Relaxed surfaces of GaVO4 (P42/nmc)

Miller indices refer to the conventional cell with roughly a = 8.7 Å, c = 7.2 Å. A slab's termination, or an adsorbate's site, needn't be the most stable one. Unless it was free, the lattice is the bulk crystal's, which may come from another functional.

A (110) slab (16 Ga, 64 O and 16 V atoms), relaxed in r2SCAN:
96
Lattice="7.3668 0 0 0 12.074 0 0 0 24.8091" pbc="T T F"
O 0.993 0.778 7.236
O 2.762 2.938 7.218
O 6.446 3.099 7.218
O 4.676 5.259 7.236
O 2.691 6.815 7.236
O 0.921 8.975 7.218
O 4.605 9.136 7.218
O 6.374 11.296 7.236
O 4.535 0.827 7.263
O 0.852 5.21 7.263
O 6.515 6.864 7.263
O 2.832 11.247 7.263
Ga 6.448 1.187 7.538
Ga 2.765 4.85 7.538
Ga 4.602 7.224 7.538
Ga 0.919 10.887 7.538
V 2.789 1.289 7.662
V 6.473 4.748 7.662
V 0.894 7.326 7.662
V 4.577 10.785 7.662
O 2.769 1.238 9.311
O 6.452 4.799 9.311
O 0.915 7.275 9.311
O 4.598 10.836 9.311
O 6.453 1.192 9.433
O 2.77 4.845 9.433
O 4.597 7.229 9.433
O 0.914 10.882 9.433
V 6.493 1.336 11.078
V 2.81 4.701 11.078
V 4.557 7.373 11.078
V 0.874 10.738 11.078
Ga 2.746 1.168 11.225
Ga 6.43 4.869 11.225
Ga 0.937 7.205 11.225
Ga 4.621 10.906 11.225
O 6.45 2.961 11.36
O 2.767 3.076 11.36
O 4.6 8.998 11.36
O 0.917 9.113 11.36
O 0.871 0.92 11.458
O 4.652 0.898 11.473
O 0.968 5.139 11.473
O 4.554 5.117 11.458
O 6.398 6.935 11.473
O 2.812 6.957 11.458
O 2.715 11.176 11.473
O 6.496 11.154 11.458
O 2.715 0.898 13.336
O 6.398 5.139 13.336
O 0.968 6.935 13.336
O 4.652 11.176 13.336
O 6.496 0.92 13.351
O 0.917 2.961 13.45
O 4.6 3.076 13.45
O 2.812 5.117 13.351
O 4.554 6.957 13.351
O 2.767 8.998 13.45
O 6.45 9.113 13.45
O 0.871 11.154 13.351
Ga 4.621 1.168 13.584
Ga 0.937 4.869 13.584
Ga 6.43 7.205 13.584
Ga 2.746 10.906 13.584
V 0.874 1.336 13.731
V 4.557 4.701 13.731
V 2.81 7.373 13.731
V 6.493 10.738 13.731
O 0.914 1.192 15.376
O 4.597 4.845 15.376
O 2.77 7.229 15.376
O 6.453 10.882 15.376
O 4.598 1.238 15.498
O 0.915 4.799 15.498
O 6.452 7.275 15.498
O 2.769 10.836 15.498
V 4.577 1.289 17.147
V 0.894 4.748 17.147
V 6.473 7.326 17.147
V 2.789 10.785 17.147
Ga 0.919 1.187 17.271
Ga 4.602 4.85 17.271
Ga 2.765 7.224 17.271
Ga 6.448 10.887 17.271
O 2.832 0.827 17.546
O 6.515 5.21 17.546
O 0.852 6.864 17.546
O 4.535 11.247 17.546
O 6.374 0.778 17.573
O 4.605 2.938 17.591
O 0.921 3.099 17.591
O 2.691 5.259 17.573
O 4.676 6.815 17.573
O 6.446 8.975 17.591
O 2.762 9.136 17.591
O 0.993 11.296 17.573

A (111) slab (24 Ga, 96 O and 24 V atoms), relaxed in r2SCAN with the first 56 atoms held:
144
Lattice="11.2766 0 0 4.8126 10.198 0 0 0 28.3612" pbc="T T F"
Ga 5.831 5.074 11.518
O 4.827 6.697 11.579
O 7.098 3.418 11.693
O 14.079 10.026 11.742
O 9.3 4.792 11.949
O 11.468 1.202 11.999
O 7.276 8.121 12.113
Ga 6.271 9.745 12.174
V 8.3 6.834 12.259
O 11.646 6.076 12.391
O 2.478 2.877 12.474
V 12.516 9.506 12.539
O 6.92 0.748 12.74
Ga 5.851 2.331 12.708
O 13.941 7.734 12.844
O 4.853 4.156 12.922
O 7.098 5.579 13.104
O 4.796 9.085 13.183
O 9.298 2.256 13.286
Ga 8.323 3.898 13.318
V 10.266 0.932 13.488
O 2.463 0.255 13.636
O 9.268 7.181 13.552
V 3.205 3.604 13.767
O 2.478 5.081 13.914
Ga 12.716 6.682 13.853
O 11.759 8.534 14.027
O 4.625 1.829 14.077
O 6.807 3.234 14.334
O 13.941 9.939 14.284
O 4.811 6.687 14.447
Ga 5.851 5.086 14.508
V 4.084 8.164 14.594
O 11.291 1.315 14.725
O 9.298 4.587 14.809
V 3.488 0.638 14.874
Ga 10.243 7.87 15.043
O 9.268 9.512 15.075
O 2.493 2.683 15.178
O 11.468 6.189 15.257
O 13.713 7.612 15.439
O 4.625 4.034 15.517
O 6.834 0.822 15.621
Ga 12.716 9.437 15.653
V 6.05 2.262 15.822
O 4.811 8.891 15.887
O 6.92 5.692 15.97
V 10.266 4.934 16.102
Ga 1.019 2.023 16.187
O 11.291 3.647 16.249
O 2.285 0.368 16.362
O 9.266 6.976 16.412
O 4.487 1.742 16.619
O 11.468 8.35 16.669
O 2.463 5.071 16.782
Ga 12.735 6.694 16.843
O 1.471 1.857 6.852
O 7.121 0.991 7.001
O 13.245 8.434 7.082
O 4.853 3.477 7.442
O 11.498 4.144 7.497
O 4.801 8.232 7.696
O 7.145 5.947 7.776
Ga 5.938 2.047 7.908
O 3.22 5.687 7.895
V 12.702 9.875 7.875
V 12.31 2.711 8.096
Ga 14.484 7.513 8.076
O 9.674 7.07 8.208
Ga 10.683 5.519 8.303
O 4.557 1.052 8.63
V 3.876 4.277 8.589
O 9.203 0.182 8.832
O 11.483 9.321 8.857
V 8.026 6.508 8.952
Ga 5.817 8.643 9.029
O 7.102 2.975 9.058
O 2.494 3.21 9.075
O 9.219 4.76 9.222
O 7.499 8.182 9.222
O 11.591 1.659 9.339
O 11.595 6.294 9.736
Ga 10.627 8.046 9.882
O 4.731 4.554 9.978
O 14.253 7.675 10.003
V 8.18 3.608 10.166
V 4.13 0.732 10.257
Ga 10.195 0.737 10.329
O 9.234 2.389 10.481
O 7.263 5.699 10.469
O 5.019 9.243 10.578
O 9.528 9.461 10.667
O 2.389 0.697 10.78
O 11.668 3.895 10.875
O 9.487 6.924 10.898
Ga 1.371 2.32 11.017
O 4.851 1.915 11.194
V 10.847 5.34 11.189
V 3.771 7.97 11.447
O 11.826 8.633 11.352
V 3.518 3.798 16.914
O 6.74 3.135 17.01
V 7.719 6.428 17.172
O 13.715 9.853 17.167
Ga 5.918 9.448 17.344
O 9.079 4.844 17.463
O 6.898 7.873 17.486
O 11.364 0.873 17.581
O 9.038 2.307 17.694
O 2.271 2.525 17.783
O 11.303 6.069 17.892
O 9.332 9.379 17.88
Ga 3.559 0.833 18.032
V 9.623 0.838 18.105
V 10.386 8.161 18.195
O 4.314 4.093 18.358
O 13.835 7.214 18.383
Ga 7.939 3.722 18.479
O 6.971 5.474 18.625
O 6.975 10.109 19.022
O 11.067 3.586 19.139
O 9.348 7.008 19.139
Ga 12.749 3.125 19.332
O 4.796 8.558 19.286
O 11.464 8.793 19.303
V 10.54 5.26 19.409
O 4.551 1.388 19.529
O 7.083 2.447 19.504
O 9.196 0.518 19.731
V 14.69 7.491 19.772
Ga 7.883 6.249 20.058
O 8.892 4.698 20.154
Ga 4.082 4.255 20.285
V 6.256 9.057 20.265
V 5.864 1.893 20.486
O 4.07 6.081 20.466
Ga 12.628 9.721 20.453
O 11.421 5.821 20.585
O 2.489 3.536 20.665
O 7.068 7.624 20.865
O 13.713 8.291 20.919
O 5.321 3.334 21.279
O 6.632 0.579 21.36
O 5.818 9.911 21.509

A (102) slab (32 Ga, 128 O and 32 V atoms), relaxed in r2SCAN:
192
Lattice="8.5376 0 0 0 18.5966 0 0 0 30.3314" pbc="T T F"
O 4.269 17.017 7.962
O 2.958 8.426 8.452
O 5.58 8.426 8.452
O 1.165 3.881 8.891
O 7.372 3.881 8.891
Ga 4.269 7.132 8.972
O 1.352 1.258 9.197
O 7.186 1.258 9.197
O 2.954 5.833 9.173
O 5.584 5.833 9.173
O 1.504 10.538 9.232
O 7.033 10.538 9.232
O 2.808 15.17 9.279
O 5.73 15.17 9.279
V 4.269 16.092 9.258
V 0 2.297 9.41
O 4.269 10.547 9.515
O 4.269 1.156 9.644
V 2.506 9.248 9.849
V 6.032 9.248 9.849
Ga 0 11.23 9.805
O 0 15.284 9.823
V 2.095 4.673 10.017
V 6.442 4.673 10.017
Ga 2.644 0.252 10.1
Ga 5.893 0.252 10.1
Ga 1.676 14.125 10.237
Ga 6.861 14.125 10.237
O 1.365 8.149 10.485
O 7.173 8.149 10.485
O 2.901 12.682 10.478
O 5.637 12.682 10.478
O 0 12.905 10.464
O 4.269 8.148 10.593
O 4.269 17.389 10.589
O 1.364 17.492 10.559
O 7.173 17.492 10.559
O 2.971 3.497 10.771
O 5.567 3.497 10.771
V 4.269 11.703 10.777
O 0 2.719 11.004
V 0 16.627 11.004
Ga 0 7.082 11.13
Ga 4.269 2.253 11.238
O 1.239 5.458 11.521
O 7.299 5.458 11.521
O 2.966 10.051 11.617
O 5.572 10.051 11.617
O 2.955 0.823 11.925
O 5.582 0.823 11.925
O 1.327 14.701 11.96
O 7.21 14.701 11.96
V 4.269 8.403 12.404
Ga 0 3.864 12.487
Ga 4.269 17.913 12.476
V 0 13.152 12.672
O 2.95 7.463 12.817
O 5.588 7.463 12.817
O 4.269 12.012 12.835
O 1.306 12.137 12.861
O 7.231 12.137 12.861
O 0 16.699 12.893
O 0 7.397 12.957
O 2.872 16.712 12.965
O 5.665 16.712 12.965
O 1.44 2.8 13.126
O 4.269 2.757 13.114
O 7.097 2.8 13.126
Ga 2.658 10.836 13.301
Ga 5.88 10.836 13.301
Ga 1.658 6.215 13.405
Ga 6.88 6.215 13.405
V 1.887 15.507 13.504
V 6.651 15.507 13.504
V 2.396 1.554 13.637
V 6.141 1.554 13.637
O 0 5.054 13.949
O 1.315 9.598 13.948
O 4.269 9.637 13.874
O 7.223 9.598 13.948
O 2.953 4.925 14.01
O 5.585 4.925 14.01
O 2.892 14.321 14.048
O 5.646 14.321 14.048
O 1.378 0.343 14.09
O 4.269 0.334 14.111
O 7.16 0.343 14.09
O 0 14.22 14.06
V 4.269 3.993 14.405
V 0 8.71 14.401
Ga 4.269 13.059 14.418
Ga 0 17.698 14.551
O 1.306 6.979 15.108
O 7.231 6.979 15.108
O 2.962 2.233 15.224
O 5.575 2.233 15.224
O 2.978 11.59 15.155
O 5.56 11.59 15.155
O 1.291 16.219 15.177
O 7.247 16.219 15.177
Ga 4.269 10.112 15.78
V 4.269 0.502 15.931
V 0 5.219 15.927
Ga 0 14.75 15.913
O 0 8.878 16.221
O 2.891 8.869 16.242
O 5.647 8.869 16.242
O 1.316 4.287 16.322
O 7.221 4.287 16.322
O 1.377 13.489 16.284
O 7.161 13.489 16.284
O 4.269 13.589 16.272
O 4.269 4.158 16.383
O 2.954 18.211 16.383
O 5.584 18.211 16.383
O 0 18.172 16.457
V 1.873 7.658 16.695
V 6.665 7.658 16.695
V 2.382 12.302 16.828
V 6.155 12.302 16.828
Ga 2.611 2.997 16.926
Ga 5.927 2.997 16.926
Ga 1.611 16.973 17.03
Ga 6.927 16.973 17.03
O 2.829 6.413 17.205
O 5.709 6.413 17.205
O 0 6.456 17.218
O 4.269 1.815 17.374
O 1.396 11.097 17.367
O 4.269 11.11 17.438
O 7.141 11.097 17.367
O 1.319 1.749 17.514
O 7.219 1.749 17.514
O 2.962 15.672 17.47
O 5.575 15.672 17.47
O 0 15.797 17.496
V 4.269 14.658 17.659
Ga 4.269 5.349 17.845
V 0 0.81 17.927
Ga 0 9.896 17.856
O 1.314 8.39 18.406
O 7.224 8.39 18.406
O 2.942 13.108 18.371
O 5.596 13.108 18.371
O 1.303 17.758 18.714
O 7.234 17.758 18.714
O 3.03 3.755 18.81
O 5.508 3.755 18.81
Ga 0 6.96 19.093
Ga 4.269 2.131 19.201
O 4.269 6.493 19.328
V 4.269 11.182 19.327
O 1.298 5.716 19.561
O 7.24 5.716 19.561
V 0 16.106 19.554
O 0 1.064 19.739
O 0 10.42 19.743
O 2.904 1.064 19.846
O 5.634 1.064 19.846
O 2.904 10.318 19.773
O 5.633 10.318 19.773
O 4.269 14.905 19.867
O 1.368 15.127 19.853
O 7.17 15.127 19.853
Ga 2.593 13.684 20.094
Ga 5.945 13.684 20.094
Ga 1.624 8.96 20.231
Ga 6.913 8.96 20.231
V 2.174 4.539 20.315
V 6.364 4.539 20.315
O 4.269 12.525 20.508
Ga 4.269 16.579 20.526
V 1.763 18.561 20.483
V 6.774 18.561 20.483
O 0 8.057 20.688
O 0 17.262 20.816
V 4.269 6.915 20.922
O 2.917 7.955 21.134
O 5.621 7.955 21.134
V 0 11.717 21.074
O 1.461 12.639 21.053
O 7.076 12.639 21.053
O 2.764 17.271 21.1
O 5.773 17.271 21.1
O 1.315 3.38 21.158
O 7.223 3.38 21.158
Ga 0 2.081 21.359
O 3.104 5.332 21.441
O 5.434 5.332 21.441
O 1.311 0.787 21.88
O 7.226 0.787 21.88
O 0 10.792 22.37

A (112) slab (32 Ga, 128 O and 32 V atoms), relaxed in r2SCAN with the first 76 atoms held:
192
Lattice="12.074 0 0 0 14.144 0 0 0 27.6507" pbc="T T F"
O 7.141 0.829 11.443
O 4.934 7.901 11.443
O 10.971 0.737 11.499
O 1.103 7.809 11.499
O 6.968 3.495 11.908
O 5.106 10.567 11.908
O 3.073 3.372 12.038
O 11.162 3.563 11.984
O 9.001 10.444 12.038
O 0.912 10.635 11.984
V 4.709 3.158 12.118
Ga 1.164 3.333 12.089
V 7.365 10.23 12.118
Ga 10.91 10.404 12.089
Ga 4.873 6.26 12.418
V 1.328 6.435 12.388
Ga 7.201 13.332 12.418
V 10.746 13.507 12.388
O 6.949 6.029 12.522
O 2.964 6.22 12.469
O 5.125 13.101 12.522
O 9.11 13.292 12.469
O 11.143 6.098 12.599
O 0.931 13.17 12.599
O 4.934 1.783 13.007
O 7.141 8.855 13.007
O 1.103 1.691 13.063
O 10.971 8.763 13.063
O 5.125 4.471 13.472
O 6.949 11.543 13.472
Ga 7.201 4.273 13.63
O 9.11 4.336 13.618
O 0.931 4.508 13.569
Ga 4.873 11.345 13.63
O 2.964 11.408 13.618
O 11.143 11.58 13.569
V 10.746 4.167 13.772
V 1.328 11.239 13.772
V 1.328 0.272 13.878
V 10.746 7.344 13.878
O 2.964 0.103 14.033
Ga 4.873 0.166 14.021
Ga 7.201 7.238 14.021
O 9.11 7.175 14.033
O 0.931 7.003 14.082
O 11.143 14.075 14.082
O 5.125 7.04 14.178
O 6.949 14.112 14.178
O 7.141 2.655 14.644
O 10.971 2.748 14.587
O 4.934 9.727 14.644
O 1.103 9.82 14.587
O 11.143 5.413 15.052
O 6.949 5.482 15.129
O 0.931 12.485 15.052
O 5.125 12.554 15.129
O 2.964 5.291 15.182
Ga 4.873 5.251 15.233
Ga 7.201 12.323 15.233
O 9.11 12.363 15.182
V 1.328 5.076 15.262
V 10.746 12.148 15.262
V 7.365 1.281 15.533
V 4.709 8.353 15.533
O 9.001 1.067 15.613
Ga 10.91 1.106 15.562
O 3.073 8.139 15.613
Ga 1.164 8.178 15.562
O 0.912 0.876 15.666
O 5.106 0.944 15.743
O 11.162 7.948 15.666
O 6.968 8.016 15.743
O 4.934 3.61 16.208
O 1.103 3.702 16.151
O 7.141 10.682 16.208
O 10.971 10.774 16.151
O 9.368 0.473 6.862
O 2.706 7.545 6.862
O 0.4 1.029 7.489
O 11.674 8.101 7.489
V 10.883 0.22 7.74
V 1.191 7.292 7.74
Ga 7.944 0.289 7.977
O 4.857 3.02 8.02
O 0.977 5.632 7.959
Ga 4.13 7.361 7.977
O 7.217 10.092 8.02
O 11.097 12.704 7.959
O 4.789 5.707 8.105
O 7.285 12.779 8.105
O 3.045 1.158 8.536
O 9.029 8.229 8.536
O 6.898 1.467 8.784
O 5.176 8.539 8.784
V 1.451 1.076 8.964
Ga 4.933 1.376 8.981
V 10.623 8.148 8.964
Ga 7.141 8.448 8.981
V 4.608 4.304 9.115
V 7.466 11.376 9.115
O 10.471 0.909 9.162
O 1.603 7.981 9.162
O 2.924 4.229 9.293
Ga 1.024 4.358 9.342
O 9.15 11.301 9.293
Ga 11.05 11.43 9.342
O 11.212 3.976 9.454
O 6.908 4.094 9.479
O 0.862 11.048 9.454
O 5.166 11.166 9.479
O 7.064 6.753 9.708
O 5.01 13.825 9.708
O 10.944 6.773 9.8
O 1.131 13.845 9.8
O 0.995 2.401 10.096
O 11.079 9.473 10.096
O 8.925 2.471 10.424
O 3.149 9.543 10.424
Ga 10.797 2.375 10.457
O 5.097 2.517 10.455
Ga 1.277 9.447 10.457
O 6.977 9.589 10.455
V 7.295 2.282 10.617
V 7.247 5.337 10.618
V 4.779 9.354 10.617
V 4.827 12.409 10.618
O 5.063 5.04 10.898
O 8.914 5.217 10.868
Ga 10.771 5.215 10.895
O 7.011 12.112 10.898
Ga 1.303 12.287 10.895
O 3.16 12.289 10.868
O 0.947 5.074 11.073
O 11.127 12.146 11.073
O 0.947 6.437 16.577
O 11.127 13.509 16.577
O 8.914 6.294 16.782
Ga 10.771 6.296 16.755
O 5.063 6.471 16.752
Ga 1.303 13.368 16.755
O 3.16 13.366 16.782
O 7.011 13.543 16.752
V 4.779 2.157 17.034
V 7.247 6.173 17.033
V 7.295 9.229 17.034
V 4.827 13.245 17.033
O 6.977 1.922 17.196
O 3.149 1.968 17.227
Ga 1.277 2.064 17.194
O 5.097 8.994 17.196
O 8.925 9.04 17.227
Ga 10.797 9.136 17.194
O 11.079 2.038 17.555
O 0.995 9.11 17.555
O 10.944 4.738 17.851
O 7.064 4.758 17.942
O 1.131 11.81 17.851
O 5.01 11.83 17.942
O 5.166 0.345 18.172
O 0.862 0.463 18.197
O 6.908 7.417 18.172
O 11.212 7.535 18.197
Ga 11.05 0.081 18.308
Ga 1.024 7.153 18.308
O 9.15 0.21 18.358
O 2.924 7.282 18.358
V 7.466 0.135 18.535
O 1.603 3.53 18.489
V 4.608 7.207 18.535
O 10.471 10.602 18.489
Ga 7.141 3.063 18.669
V 10.623 3.363 18.686
Ga 4.933 10.135 18.669
V 1.451 10.435 18.686
O 5.176 2.972 18.867
O 6.898 10.044 18.867
O 9.029 3.281 19.115
O 3.045 10.353 19.115
O 4.789 5.804 19.545
O 7.285 12.876 19.545
O 7.217 1.419 19.631
O 4.857 8.491 19.631
Ga 4.13 4.149 19.674
O 0.977 5.879 19.691
Ga 7.944 11.221 19.674
O 11.097 12.951 19.691
V 1.191 4.219 19.91
V 10.883 11.291 19.91
O 11.674 3.41 20.162
O 0.4 10.482 20.162
O 2.706 3.966 20.788
O 9.368 11.038 20.788
